Relaxed crystal structures

TiGe2 (Cmcm), relaxed in r2SCAN:
{"group": "Cmcm", "cell": {"a": 3.657, "b": 14.356, "c": 3.674}, "sites": [["Ti", "4c", 0, 0.1063, 0.25], ["Ge", "4c", 0, 0.4387, 0.25], ["Ge", "4c", 0, 0.7497, 0.25]]}
